Relaxed structures from a DFT study of Pt on Ga's site in Ga2O3 (C2/m)

They can include metastable forms and reference structures, such as a clean host or a free molecule. Learned potentials proposed many of the starting structures, and made any amorphous part.

A periodic cell (Ga67O102Pt, charge +1), relaxed in HSE06:
170
Lattice="-3.3664 -4.563 -11.2802 -1.3865 -12.168 5.6401 -10.8923 6.084 -5.6401" pbc="T T T"
Ga -13.564 1.518 -15.26
O -13.103 -4.562 -13.485
O -13.108 -1.521 -13.485
O -13.103 1.521 -13.486
Ga -10.199 -3.046 -12.94
Ga -10.201 -0.011 -12.942
O -9.207 -1.526 -12.652
O -9.215 -4.567 -12.645
Ga -13.441 -6.082 -12.327
Ga -13.432 -3.043 -12.328
Ga -13.432 0.001 -12.328
O -11.548 -6.086 -11.641
O -5.412 -4.568 -11.643
O -11.543 -3.043 -11.643
O -11.544 0 -11.646
O -13.607 -7.606 -10.915
O -7.467 -6.088 -10.915
O -13.598 -4.562 -10.92
O -7.46 -3.044 -10.92
O -13.593 -1.52 -10.919
Ga -11.713 -10.651 -10.237
Ga -11.723 -7.603 -10.236
Ga -5.572 -6.084 -10.242
Ga -11.71 -4.557 -10.24
Ga -5.574 -3.049 -10.23
Ga -11.705 -1.519 -10.234
Ga -11.71 1.519 -10.236
O -9.804 -7.606 -9.894
O -3.662 -6.087 -9.908
O -9.793 -4.562 -9.893
O -9.792 -1.518 -9.912
O -9.788 1.521 -9.92
Ga -8.818 -9.123 -9.637
Ga -8.818 -6.089 -9.638
Ga -8.804 -3.037 -9.627
Ga -8.806 -0.001 -9.617
O -12.045 -12.169 -9.076
O -12.055 -9.131 -9.082
O -5.929 -7.607 -9.084
O -12.056 -6.078 -9.082
O -5.922 -4.571 -9.071
O -12.046 -3.039 -9.077
O -5.913 -1.526 -9.075
O -12.043 0.003 -9.076
O -12.033 3.044 -9.08
O -8.341 -12.185 -7.853
O -8.342 -3.025 -7.85
O -8.369 -9.14 -7.829
O -8.371 -6.069 -7.829
O -8.345 0.011 -7.845
Ga -5.45 -13.69 -7.301
Ga -5.449 -10.649 -7.3
Ga -11.61 -9.154 -7.312
Ga -5.416 -7.606 -7.337
Ga -11.611 -6.054 -7.312
Ga -5.452 -4.563 -7.299
Ga -11.594 -3.03 -7.3
Ga -5.454 -1.523 -7.299
Ga -11.59 0.006 -7.299
Ga -11.593 3.045 -7.299
O -10.627 -7.604 -7.06
O -4.464 -12.168 -7.008
O -10.597 -10.654 -7.01
O -4.462 -9.127 -7.004
O -4.463 -6.083 -7.004
O -10.6 -4.554 -7.009
O -4.468 -3.044 -7.008
O -10.599 -1.514 -7.011
O -10.6 1.526 -7.013
O -10.599 4.564 -7.02
Ga -8.681 -13.711 -6.692
Ga -8.688 -10.709 -6.682
Ga -8.692 -4.501 -6.681
Ga -2.552 -3.043 -6.689
Ga -8.687 -1.499 -6.687
Ga -8.688 1.527 -6.68
Pt -8.689 -7.604 -6.599
O -6.797 -13.69 -6.004
O -6.799 -10.637 -5.999
O -12.934 -9.126 -6.008
O -6.79 -7.604 -6.02
O -12.935 -6.085 -6.007
O -6.801 -4.573 -5.998
O -6.8 -1.522 -6.002
O -6.799 1.523 -6
O -8.846 -12.164 -5.276
O -8.847 -9.124 -5.279
O -8.849 -6.085 -5.279
O -2.705 -4.561 -5.278
O -8.85 -3.044 -5.274
O -2.712 -1.522 -5.277
O -8.851 0.003 -5.275
O -8.849 3.045 -5.277
Ga -6.952 -12.183 -4.591
Ga -6.915 -9.158 -4.556
Ga -13.107 -7.604 -4.6
Ga -6.916 -6.054 -4.556
Ga -6.954 -3.029 -4.591
Ga -6.96 0.004 -4.589
Ga -6.956 3.04 -4.591
O -5.048 -15.214 -4.269
O -5.043 -12.167 -4.268
O -5.024 -9.126 -4.272
O -11.174 -7.603 -4.308
O -5.024 -6.086 -4.271
O -11.178 -4.558 -4.279
O -5.044 -3.046 -4.267
O -11.185 -1.516 -4.269
O -5.046 -0.003 -4.271
O -11.187 1.524 -4.266
Ga -4.061 -13.693 -3.979
Ga -4.04 -10.656 -3.979
Ga -10.223 -9.123 -3.956
Ga -4.03 -7.607 -3.976
Ga -10.226 -6.08 -3.956
Ga -4.041 -4.558 -3.979
Ga -10.198 -3.033 -3.974
Ga -4.058 -1.522 -3.981
Ga -10.197 0.004 -3.979
Ga -10.193 3.042 -3.982
O -7.28 -7.605 -3.453
O -7.304 -10.655 -3.431
O -7.304 -4.557 -3.43
O -7.298 -1.519 -3.433
O -7.297 1.522 -3.433
O -3.6 -13.691 -2.205
O -3.592 -10.65 -2.204
O -9.728 -9.118 -2.203
O -3.591 -7.607 -2.202
O -9.73 -6.084 -2.203
O -3.595 -4.565 -2.203
O -9.737 -3.042 -2.202
O -3.596 -1.526 -2.207
O -3.591 1.509 -2.211
Ga -6.84 -7.606 -1.662
Ga -6.841 -4.56 -1.651
Ga -6.84 -1.522 -1.659
Ga -6.84 -10.651 -1.65
O -5.852 -12.171 -1.372
O -5.85 -9.127 -1.384
O -5.852 -6.084 -1.378
O -11.989 -4.565 -1.374
O -5.851 -3.042 -1.364
Ga -3.935 -3.044 -1.051
Ga -3.934 -0.007 -1.052
Ga -3.94 -12.17 -1.048
Ga -3.934 -9.129 -1.047
Ga -10.076 -7.602 -1.033
Ga -3.935 -6.087 -1.048
Ga -10.078 -4.559 -1.04
O -2.043 -9.126 -0.363
O -8.181 -7.602 -0.365
O -2.044 -6.081 -0.362
O -8.185 -4.563 -0.359
O -2.046 -3.043 -0.365
O -4.097 -10.649 0.361
O -4.097 -7.605 0.359
O -10.239 -6.087 0.363
O -4.102 -4.564 0.365
Ga -2.21 -10.642 1.044
Ga -2.207 -7.603 1.048
Ga -2.205 -4.567 1.037
O -6.429 -9.13 1.365
O -6.427 -6.086 1.383
Ga -5.442 -10.652 1.656
Ga -5.44 -7.612 1.651
O -2.527 -12.168 2.2
O -2.54 -9.125 2.204
O -2.554 -6.08 2.208
Ga -2.088 -12.168 3.981

A periodic cell (Ga67O102Pt, net moment 1 μB), relaxed in HSE06:
170
Lattice="-3.3664 -4.563 -11.2802 -1.3865 -12.168 5.6401 -10.8923 6.084 -5.6401" pbc="T T T"
Ga -13.561 1.513 -15.262
O -13.106 -4.564 -13.488
O -13.116 -1.523 -13.484
O -13.105 1.515 -13.485
Ga -10.207 -3.048 -12.935
Ga -10.211 -0.011 -12.933
O -9.212 -4.566 -12.662
O -9.219 -1.529 -12.647
Ga -13.437 -6.088 -12.333
Ga -13.449 -3.044 -12.329
Ga -13.45 -0.003 -12.327
O -11.549 -6.085 -11.653
O -5.402 -4.564 -11.654
O -11.562 -3.037 -11.651
O -11.562 -0.006 -11.643
O -13.592 -7.609 -10.926
O -7.459 -6.078 -10.941
O -13.609 -4.559 -10.924
O -7.46 -3.05 -10.917
O -13.614 -1.52 -10.918
Ga -11.709 -10.65 -10.237
Ga -11.705 -7.598 -10.236
Ga -5.573 -6.082 -10.24
Ga -11.724 -4.547 -10.247
Ga -5.556 -3.044 -10.241
Ga -11.723 -1.515 -10.234
Ga -11.726 1.515 -10.231
O -9.787 -7.581 -9.891
O -3.656 -6.091 -9.917
O -9.819 -4.532 -9.948
O -9.812 -1.514 -9.912
O -9.827 1.5 -9.891
Ga -8.815 -9.112 -9.61
Ga -8.808 -6.04 -9.648
Ga -8.814 -3.029 -9.63
Ga -8.813 -0.004 -9.615
O -12.047 -12.168 -9.071
O -12.054 -9.129 -9.088
O -5.919 -7.607 -9.084
O -12.069 -6.068 -9.095
O -5.868 -4.556 -9.091
O -12.068 -3.032 -9.077
O -5.889 -1.533 -9.072
O -12.077 0 -9.071
O -12.042 3.046 -9.077
O -8.225 -5.862 -7.945
O -8.345 -2.972 -7.86
O -8.356 -12.182 -7.83
O -8.362 -9.186 -7.825
O -8.35 0.024 -7.841
Ga -5.454 -10.656 -7.293
Ga -11.608 -9.146 -7.312
Ga -5.448 -7.608 -7.319
Ga -11.609 -6.05 -7.324
Ga -5.461 -4.565 -7.307
Ga -11.596 -3.025 -7.306
Ga -5.446 -1.528 -7.296
Ga -11.603 0.01 -7.301
Ga -11.595 3.045 -7.299
O -10.65 -7.595 -7.087
O -4.456 -12.174 -7.017
O -10.616 -10.657 -6.995
O -4.472 -9.129 -7.012
O -4.473 -6.087 -7.009
O -10.601 -4.545 -7.029
O -4.461 -3.049 -7.007
O -10.609 -1.505 -7.011
O -10.609 1.525 -7.004
O -10.599 4.563 -7.019
Ga -8.688 -13.706 -6.676
Ga -8.673 -4.494 -6.723
Ga -2.551 -3.046 -6.688
Ga -8.691 -1.487 -6.685
Ga -8.692 1.528 -6.669
Ga -8.698 -10.693 -6.635
Pt -8.692 -7.595 -6.623
O -6.785 -13.703 -6.002
O -6.778 -10.68 -5.986
O -12.939 -9.131 -6.005
O -6.78 -7.614 -5.99
O -12.931 -6.079 -6.009
O -6.781 -4.537 -5.988
O -6.792 -1.507 -6.001
O -6.792 1.522 -5.988
O -8.846 -12.215 -5.26
O -8.841 -6.034 -5.289
O -2.715 -4.562 -5.276
O -8.848 -3.027 -5.287
O -2.701 -1.522 -5.277
O -8.852 0.007 -5.273
O -8.849 3.041 -5.265
O -8.826 -9.343 -5.145
Ga -6.938 -12.188 -4.585
Ga -13.089 -7.611 -4.603
Ga -6.939 -6.065 -4.575
Ga -6.951 -3.033 -4.601
Ga -6.953 0.003 -4.588
Ga -6.957 3.041 -4.583
Ga -6.958 -9.173 -4.542
O -5.025 -15.212 -4.279
O -5.022 -12.181 -4.269
O -5.042 -9.129 -4.262
O -11.157 -7.622 -4.305
O -5.038 -6.084 -4.263
O -11.176 -4.566 -4.282
O -5.039 -3.036 -4.262
O -11.185 -1.524 -4.273
O -5.039 0.005 -4.264
O -11.19 1.518 -4.268
Ga -4.035 -13.697 -3.98
Ga -4.052 -10.652 -3.977
Ga -4.053 -7.608 -3.972
Ga -10.202 -6.09 -3.979
Ga -4.054 -4.558 -3.975
Ga -10.192 -3.043 -3.988
Ga -4.048 -1.516 -3.985
Ga -10.201 -0.002 -3.98
Ga -10.199 3.037 -3.979
Ga -10.216 -9.16 -3.944
O -7.243 -10.692 -3.395
O -7.299 -7.606 -3.438
O -7.298 -4.556 -3.432
O -7.297 -1.52 -3.439
O -7.299 1.52 -3.429
O -3.584 -13.696 -2.204
O -3.598 -10.648 -2.2
O -9.743 -9.123 -2.18
O -3.603 -7.605 -2.196
O -9.732 -6.088 -2.21
O -3.602 -4.564 -2.199
O -9.732 -3.045 -2.214
O -3.586 -1.523 -2.214
O -3.589 1.517 -2.205
Ga -6.842 -7.608 -1.658
Ga -6.835 -4.561 -1.657
Ga -6.837 -1.521 -1.665
Ga -6.819 -10.662 -1.622
O -5.849 -9.125 -1.361
O -5.853 -6.086 -1.373
O -11.979 -4.567 -1.38
O -5.849 -3.041 -1.367
O -5.835 -12.185 -1.345
Ga -10.067 -4.562 -1.05
Ga -3.929 -0.005 -1.053
Ga -3.927 -12.174 -1.045
Ga -3.935 -9.126 -1.04
Ga -10.075 -7.601 -1.034
Ga -3.942 -6.084 -1.037
Ga -3.934 -3.038 -1.049
O -2.044 -9.122 -0.363
O -8.181 -7.605 -0.359
O -2.051 -6.081 -0.359
O -8.178 -4.563 -0.365
O -2.046 -3.043 -0.365
O -4.093 -10.646 0.368
O -4.1 -7.604 0.373
O -10.234 -6.09 0.36
O -4.105 -4.561 0.372
Ga -2.202 -10.646 1.043
Ga -2.212 -4.568 1.045
Ga -2.209 -7.606 1.051
O -6.428 -9.122 1.377
O -6.429 -6.077 1.376
Ga -5.438 -10.642 1.664
Ga -5.443 -7.599 1.674
O -2.52 -12.174 2.195
O -2.538 -9.13 2.206
O -2.545 -6.087 2.21
Ga -2.08 -12.168 3.975
Ga -2.078 -9.131 3.981

A periodic cell (Ga67O102Pt, charge -1), relaxed in HSE06:
170
Lattice="-3.3664 -4.563 -11.2802 -1.3865 -12.168 5.6401 -10.8923 6.084 -5.6401" pbc="T T T"
Ga -13.568 1.507 -15.269
O -13.108 -4.561 -13.488
O -13.122 -1.526 -13.483
O -13.117 1.505 -13.49
Ga -10.211 -3.051 -12.929
Ga -10.223 -0.014 -12.928
O -9.206 -4.564 -12.669
O -9.229 -1.532 -12.646
Ga -13.43 -6.089 -12.336
Ga -13.467 -3.043 -12.326
Ga -13.477 -0.009 -12.328
O -11.546 -6.082 -11.659
O -5.389 -4.561 -11.684
O -11.573 -3.033 -11.654
O -11.58 -0.013 -11.645
O -7.443 -6.081 -10.963
O -13.569 -7.606 -10.938
O -13.615 -4.552 -10.927
O -7.45 -3.066 -10.909
O -13.626 -1.521 -10.918
Ga -11.725 -4.54 -10.251
Ga -5.519 -3.03 -10.267
Ga -11.703 -10.647 -10.237
Ga -11.682 -7.588 -10.236
Ga -5.562 -6.083 -10.25
Ga -11.725 -1.515 -10.236
Ga -11.743 1.508 -10.232
O -9.833 -4.527 -9.968
O -9.764 -7.549 -9.871
O -3.636 -6.107 -9.946
O -9.817 -1.519 -9.91
O -9.866 1.483 -9.872
Ga -8.811 -9.097 -9.579
Ga -8.766 -6.01 -9.62
Ga -8.805 -3.041 -9.614
Ga -8.813 -0.004 -9.619
O -12.048 -12.166 -9.07
O -12.049 -9.126 -9.095
O -5.913 -7.608 -9.092
O -12.086 -6.061 -9.105
O -5.717 -4.535 -9.14
O -12.079 -3.027 -9.076
O -5.854 -1.54 -9.072
O -12.104 -0.005 -9.069
O -12.053 3.046 -9.078
O -7.952 -5.533 -8.114
O -8.367 -12.178 -7.814
O -8.383 -9.204 -7.8
O -8.35 -2.896 -7.849
O -8.35 0.049 -7.842
Ga -5.455 -10.661 -7.29
Ga -11.611 -9.145 -7.31
Ga -5.498 -7.61 -7.308
Ga -11.61 -6.044 -7.336
Ga -5.503 -4.578 -7.332
Ga -11.582 -3.021 -7.311
Ga -5.44 -1.538 -7.292
Ga -11.614 0.017 -7.305
Ga -11.593 3.049 -7.304
O -10.686 -7.59 -7.099
O -10.583 -4.545 -7.06
O -4.444 -12.176 -7.031
O -10.634 -10.663 -6.98
O -4.486 -9.124 -7.02
O -4.5 -6.095 -7.011
O -4.471 -3.066 -7.003
O -10.62 -1.491 -7.003
O -10.615 1.527 -7
O -10.594 4.564 -7.031
Ga -8.642 -4.49 -6.759
Ga -8.693 -13.707 -6.661
Ga -2.565 -3.055 -6.692
Ga -8.694 -1.458 -6.676
Ga -8.69 1.541 -6.669
Ga -8.709 -10.682 -6.598
Pt -8.729 -7.584 -6.632
O -6.769 -13.713 -6.009
O -6.763 -10.708 -5.982
O -12.952 -9.14 -6.007
O -6.805 -7.623 -5.972
O -12.931 -6.069 -6.016
O -6.764 -4.508 -5.964
O -6.783 -1.486 -5.994
O -6.782 1.526 -5.979
O -8.843 -5.996 -5.317
O -2.73 -4.567 -5.275
O -8.845 -3.01 -5.287
O -2.697 -1.525 -5.279
O -8.852 0.016 -5.269
O -8.842 3.034 -5.259
O -8.84 -12.283 -5.248
O -8.81 -9.603 -4.982
Ga -6.924 -12.191 -4.579
Ga -13.084 -7.619 -4.611
Ga -6.958 -6.076 -4.595
Ga -6.953 -3.032 -4.601
Ga -6.945 0.006 -4.586
Ga -6.954 3.042 -4.579
Ga -6.993 -9.186 -4.534
O -4.981 -15.198 -4.314
O -4.995 -12.192 -4.285
O -5.053 -9.122 -4.263
O -11.154 -7.631 -4.305
O -5.052 -6.084 -4.255
O -11.173 -4.571 -4.294
O -5.04 -3.025 -4.251
O -11.184 -1.53 -4.273
O -5.032 0.015 -4.253
O -11.19 1.51 -4.269
Ga -3.999 -13.694 -3.984
Ga -4.067 -10.645 -3.98
Ga -4.065 -7.606 -3.971
Ga -10.185 -6.097 -4.005
Ga -4.071 -4.557 -3.974
Ga -10.185 -3.05 -3.997
Ga -4.042 -1.509 -3.988
Ga -10.203 -0.008 -3.979
Ga -10.195 3.024 -3.978
Ga -10.225 -9.181 -3.942
O -7.139 -10.724 -3.363
O -7.32 -7.61 -3.431
O -7.3 -4.559 -3.431
O -7.293 -1.516 -3.435
O -7.298 1.52 -3.426
O -3.576 -13.703 -2.202
O -3.609 -10.647 -2.201
O -9.758 -9.115 -2.169
O -3.61 -7.601 -2.193
O -9.729 -6.086 -2.224
O -3.611 -4.563 -2.196
O -9.723 -3.045 -2.223
O -3.581 -1.521 -2.22
O -3.589 1.525 -2.199
Ga -6.843 -7.612 -1.66
Ga -6.829 -4.564 -1.664
Ga -6.828 -1.52 -1.663
Ga -6.789 -10.674 -1.592
O -5.854 -6.091 -1.371
O -11.963 -4.567 -1.403
O -5.848 -3.042 -1.364
O -5.82 -12.204 -1.312
O -5.844 -9.119 -1.339
Ga -10.055 -4.561 -1.059
Ga -3.919 -0.004 -1.05
Ga -3.919 -12.179 -1.046
Ga -3.931 -9.123 -1.038
Ga -10.072 -7.594 -1.039
Ga -3.948 -6.081 -1.029
Ga -3.932 -3.031 -1.045
O -2.038 -9.122 -0.37
O -8.179 -7.603 -0.357
O -2.057 -6.078 -0.357
O -8.167 -4.56 -0.366
O -2.041 -3.049 -0.37
O -4.09 -10.639 0.371
O -4.098 -7.602 0.383
O -10.228 -6.092 0.353
O -4.109 -4.56 0.381
Ga -2.197 -10.646 1.035
Ga -2.214 -4.568 1.048
Ga -2.208 -7.606 1.051
O -6.426 -9.113 1.386
O -6.426 -6.065 1.376
Ga -5.432 -10.63 1.671
Ga -5.442 -7.586 1.69
O -2.517 -12.176 2.181
O -2.534 -9.133 2.202
O -2.542 -6.091 2.211
Ga -2.069 -12.167 3.956
Ga -2.067 -9.133 3.975

A periodic cell (Ga67O102Pt, charge +1), relaxed in DD-r2SCAN (26.5% exact exchange):
170
Lattice="-3.3153 -4.5262 -11.2031 -1.3831 -12.0698 5.6015 -10.7797 6.0349 -5.6015" pbc="T T T"
Ga -13.405 1.507 -15.154
O -12.947 -4.526 -13.393
O -12.953 -1.508 -13.393
O -12.947 1.51 -13.393
Ga -10.086 -3.021 -12.852
Ga -10.088 -0.011 -12.853
O -9.105 -4.53 -12.561
O -9.097 -1.514 -12.568
Ga -13.292 -6.033 -12.242
Ga -13.283 -3.018 -12.242
Ga -13.283 0.002 -12.242
O -11.417 -6.037 -11.557
O -5.339 -4.531 -11.559
O -11.412 -3.018 -11.559
O -11.413 0.001 -11.561
O -13.464 -7.544 -10.844
O -7.381 -6.038 -10.844
O -13.455 -4.525 -10.849
O -7.374 -3.02 -10.848
O -13.449 -1.507 -10.848
Ga -11.587 -10.566 -10.168
Ga -11.597 -7.542 -10.166
Ga -5.505 -6.035 -10.171
Ga -11.584 -4.52 -10.171
Ga -5.506 -3.025 -10.16
Ga -11.58 -1.506 -10.164
Ga -11.584 1.507 -10.166
O -9.698 -7.544 -9.821
O -3.613 -6.037 -9.836
O -9.687 -4.524 -9.824
O -9.685 -1.506 -9.841
O -9.682 1.509 -9.849
Ga -8.715 -9.051 -9.572
Ga -8.715 -6.038 -9.573
Ga -8.701 -3.012 -9.56
Ga -8.702 -0.001 -9.55
O -11.925 -12.071 -9.013
O -11.936 -9.057 -9.021
O -5.868 -7.545 -9.019
O -11.938 -6.028 -9.021
O -5.86 -4.534 -9.008
O -11.926 -3.014 -9.013
O -5.85 -1.514 -9.011
O -11.924 0.003 -9.013
O -11.912 3.02 -9.017
O -8.242 -12.087 -7.799
O -8.269 -9.07 -7.779
O -8.271 -6.016 -7.779
O -8.244 -2.999 -7.796
O -8.246 0.012 -7.791
Ga -5.392 -13.579 -7.25
Ga -11.498 -9.081 -7.263
Ga -5.354 -7.544 -7.285
Ga -11.5 -6.004 -7.263
Ga -11.478 -3.005 -7.25
Ga -5.391 -10.563 -7.25
Ga -5.394 -4.526 -7.248
Ga -5.397 -1.51 -7.249
Ga -11.475 0.006 -7.249
Ga -11.477 3.02 -7.249
O -4.408 -12.07 -6.963
O -10.484 -10.567 -6.965
O -4.405 -9.055 -6.959
O -10.52 -7.542 -7.017
O -4.405 -6.032 -6.958
O -10.488 -4.518 -6.963
O -4.412 -3.019 -6.962
O -10.486 -1.502 -6.965
O -10.487 1.514 -6.966
O -10.486 4.528 -6.974
Ga -8.587 -13.601 -6.645
Ga -8.594 -10.623 -6.635
Pt -8.595 -7.543 -6.556
Ga -8.599 -4.463 -6.634
Ga -2.516 -3.017 -6.641
Ga -8.593 -1.487 -6.639
Ga -8.594 1.514 -6.633
O -6.72 -13.579 -5.958
O -6.723 -10.551 -5.955
O -12.801 -9.052 -5.962
O -6.707 -7.542 -5.973
O -12.803 -6.035 -5.961
O -6.725 -4.536 -5.954
O -6.724 -1.51 -5.956
O -6.723 1.511 -5.955
O -8.757 -12.068 -5.243
O -8.757 -9.056 -5.243
O -8.759 -6.03 -5.243
O -2.673 -4.524 -5.245
O -8.761 -3.018 -5.241
O -2.68 -1.51 -5.243
O -8.762 0.004 -5.242
O -8.759 3.021 -5.244
Ga -6.881 -12.085 -4.559
Ga -12.976 -7.542 -4.569
Ga -6.883 -3.003 -4.559
Ga -6.889 0.004 -4.558
Ga -6.886 3.016 -4.56
Ga -6.844 -9.084 -4.525
Ga -6.846 -6.004 -4.526
O -11.061 -7.541 -4.277
O -4.996 -15.091 -4.236
O -4.991 -12.068 -4.235
O -4.971 -9.053 -4.239
O -4.972 -6.037 -4.238
O -11.069 -4.519 -4.246
O -4.992 -3.022 -4.234
O -11.076 -1.503 -4.236
O -4.995 -0.002 -4.238
O -11.078 1.513 -4.232
Ga -4.011 -13.582 -3.951
Ga -3.99 -10.569 -3.95
Ga -3.992 -4.521 -3.95
Ga -4.009 -1.509 -3.953
Ga -10.09 0.005 -3.95
Ga -10.085 3.018 -3.954
Ga -10.115 -9.051 -3.928
Ga -3.98 -7.545 -3.948
Ga -10.118 -6.029 -3.928
Ga -10.091 -3.007 -3.946
O -7.238 -10.569 -3.406
O -7.217 -7.544 -3.43
O -7.238 -4.519 -3.406
O -7.233 -1.507 -3.409
O -7.231 1.51 -3.408
O -3.554 -13.58 -2.189
O -3.547 -10.564 -2.188
O -9.626 -9.044 -2.187
O -3.546 -7.545 -2.186
O -9.627 -6.035 -2.187
O -3.55 -4.528 -2.188
O -9.634 -3.017 -2.187
O -3.55 -1.513 -2.192
O -3.545 1.497 -2.195
Ga -6.779 -7.544 -1.652
Ga -6.779 -10.565 -1.638
Ga -6.779 -4.523 -1.64
Ga -6.778 -1.509 -1.648
O -5.794 -12.072 -1.365
O -5.792 -9.053 -1.378
O -5.794 -6.035 -1.372
O -11.872 -4.528 -1.366
O -5.792 -3.017 -1.356
Ga -3.9 -12.071 -1.038
Ga -3.895 -9.055 -1.038
Ga -9.979 -7.54 -1.025
Ga -3.896 -6.038 -1.04
Ga -9.98 -4.522 -1.032
Ga -3.895 -3.019 -1.043
Ga -3.894 -0.007 -1.043
O -2.022 -9.052 -0.356
O -8.101 -7.541 -0.358
O -2.023 -6.032 -0.355
O -8.105 -4.526 -0.352
O -2.025 -3.018 -0.357
O -4.063 -10.562 0.356
O -4.063 -7.543 0.354
O -10.147 -6.038 0.357
O -4.067 -4.527 0.358
Ga -2.193 -10.556 1.038
Ga -2.191 -7.541 1.041
Ga -2.189 -4.53 1.031
O -6.374 -9.057 1.359
O -6.373 -6.037 1.375
Ga -5.39 -10.566 1.646
Ga -5.388 -7.551 1.641
O -2.515 -12.07 2.186
O -2.53 -9.051 2.19
O -2.544 -6.03 2.194
Ga -2.081 -12.069 3.954

A periodic cell (Ga67O102Pt, net moment 1 μB), relaxed in DD-r2SCAN (26.5% exact exchange):
170
Lattice="-3.3153 -4.5262 -11.2031 -1.3831 -12.0698 5.6015 -10.7797 6.0349 -5.6015" pbc="T T T"
Ga -13.403 1.502 -15.158
O -12.951 -4.526 -13.397
O -12.961 -1.509 -13.393
O -12.95 1.504 -13.394
Ga -10.094 -3.023 -12.848
Ga -10.098 -0.011 -12.846
O -9.102 -4.528 -12.578
O -9.109 -1.516 -12.564
Ga -13.288 -6.037 -12.249
Ga -13.3 -3.018 -12.246
Ga -13.301 -0.002 -12.243
O -11.418 -6.035 -11.57
O -5.33 -4.526 -11.572
O -11.431 -3.011 -11.568
O -11.431 -0.005 -11.561
O -13.449 -7.546 -10.856
O -7.373 -6.029 -10.87
O -13.466 -4.521 -10.855
O -7.373 -3.025 -10.846
O -13.47 -1.507 -10.848
Ga -11.584 -10.564 -10.169
Ga -11.579 -7.536 -10.167
Ga -5.506 -6.032 -10.17
Ga -11.598 -4.51 -10.179
Ga -5.487 -3.018 -10.173
Ga -11.597 -1.503 -10.166
Ga -11.6 1.503 -10.163
O -9.712 -4.495 -9.878
O -9.681 -7.52 -9.818
O -3.608 -6.041 -9.847
O -9.705 -1.501 -9.842
O -9.721 1.488 -9.821
Ga -8.705 -5.991 -9.583
Ga -8.709 -3.004 -9.564
Ga -8.712 -9.04 -9.547
Ga -8.709 -0.004 -9.549
O -11.927 -12.069 -9.01
O -11.936 -9.056 -9.028
O -5.858 -7.545 -9.021
O -11.951 -6.017 -9.035
O -5.804 -4.517 -9.029
O -11.948 -3.007 -9.016
O -5.826 -1.52 -9.01
O -11.957 0 -9.01
O -11.921 3.022 -9.015
O -8.125 -5.807 -7.893
O -8.257 -12.084 -7.778
O -8.262 -9.118 -7.776
O -8.245 -2.946 -7.806
O -8.25 0.025 -7.789
Ga -11.496 -9.073 -7.264
Ga -5.387 -7.545 -7.27
Ga -11.498 -5.999 -7.277
Ga -5.404 -4.527 -7.258
Ga -11.48 -2.999 -7.257
Ga -11.487 0.011 -7.252
Ga -5.396 -10.57 -7.245
Ga -5.389 -1.515 -7.247
Ga -11.478 3.022 -7.25
O -4.4 -12.075 -6.974
O -10.503 -10.57 -6.951
O -4.415 -9.055 -6.969
O -10.546 -7.533 -7.047
O -4.417 -6.036 -6.965
O -10.489 -4.508 -6.985
O -4.406 -3.023 -6.962
O -10.496 -1.492 -6.966
O -10.495 1.514 -6.96
O -10.485 4.526 -6.975
Ga -8.58 -4.456 -6.675
Ga -8.593 -13.596 -6.631
Ga -8.604 -10.608 -6.59
Pt -8.599 -7.532 -6.582
Ga -2.516 -3.02 -6.642
Ga -8.596 -1.474 -6.638
Ga -8.597 1.517 -6.625
O -6.709 -13.591 -5.959
O -12.806 -9.058 -5.96
O -12.798 -6.028 -5.964
O -6.716 -1.494 -5.956
O -6.701 -10.593 -5.942
O -6.698 -7.552 -5.944
O -6.705 -4.499 -5.943
O -6.717 1.511 -5.944
O -8.752 -5.977 -5.255
O -8.759 -3 -5.254
O -8.757 -12.117 -5.228
O -2.685 -4.525 -5.244
O -2.67 -1.509 -5.244
O -8.763 0.008 -5.241
O -8.759 3.017 -5.234
O -8.738 -9.272 -5.113
Ga -6.867 -12.089 -4.554
Ga -12.959 -7.548 -4.573
Ga -6.881 -3.007 -4.569
Ga -6.883 0.005 -4.557
Ga -6.886 3.017 -4.554
Ga -6.886 -9.099 -4.513
Ga -6.868 -6.015 -4.545
O -11.045 -7.558 -4.276
O -4.972 -15.088 -4.248
O -4.969 -12.082 -4.238
O -4.99 -9.054 -4.23
O -4.986 -6.034 -4.232
O -11.067 -4.527 -4.25
O -4.988 -3.01 -4.23
O -11.075 -1.51 -4.242
O -4.988 0.005 -4.232
O -11.08 1.507 -4.236
Ga -3.985 -13.586 -3.953
Ga -4.003 -10.565 -3.95
Ga -10.095 -6.038 -3.952
Ga -10.085 -3.016 -3.961
Ga -3.999 -1.503 -3.958
Ga -10.094 -0.001 -3.953
Ga -10.092 3.013 -3.953
Ga -10.111 -9.086 -3.917
Ga -4.003 -7.546 -3.946
Ga -4.005 -4.52 -3.949
O -7.176 -10.606 -3.372
O -7.236 -7.544 -3.417
O -7.232 -4.517 -3.408
O -7.231 -1.506 -3.414
O -7.233 1.509 -3.406
O -3.539 -13.584 -2.189
O -3.554 -10.562 -2.186
O -9.639 -9.049 -2.167
O -3.558 -7.543 -2.183
O -9.63 -6.037 -2.196
O -3.557 -4.526 -2.185
O -9.629 -3.019 -2.2
O -3.541 -1.51 -2.199
O -3.544 1.505 -2.191
Ga -6.775 -1.508 -1.654
Ga -6.757 -10.575 -1.612
Ga -6.781 -7.546 -1.649
Ga -6.773 -4.523 -1.647
O -5.791 -9.05 -1.356
O -5.795 -6.037 -1.368
O -11.862 -4.529 -1.374
O -5.79 -3.015 -1.36
O -5.777 -12.086 -1.339
Ga -3.889 -12.075 -1.037
Ga -3.896 -9.052 -1.033
Ga -9.978 -7.539 -1.028
Ga -3.902 -6.034 -1.032
Ga -9.97 -4.524 -1.043
Ga -3.894 -3.013 -1.042
Ga -3.889 -0.004 -1.046
O -2.023 -9.048 -0.358
O -8.102 -7.543 -0.354
O -2.03 -6.031 -0.354
O -8.098 -4.525 -0.359
O -2.024 -3.019 -0.359
O -4.06 -10.559 0.361
O -4.065 -7.542 0.366
O -10.142 -6.04 0.353
O -4.07 -4.524 0.363
Ga -2.186 -10.559 1.035
Ga -2.192 -7.543 1.042
Ga -2.195 -4.53 1.037
O -6.374 -9.048 1.37
O -6.375 -6.029 1.367
Ga -5.386 -10.555 1.652
Ga -5.39 -7.538 1.662
O -2.509 -12.075 2.18
O -2.528 -9.055 2.19
O -2.534 -6.037 2.194
Ga -2.072 -12.069 3.947
Ga -2.071 -9.056 3.952
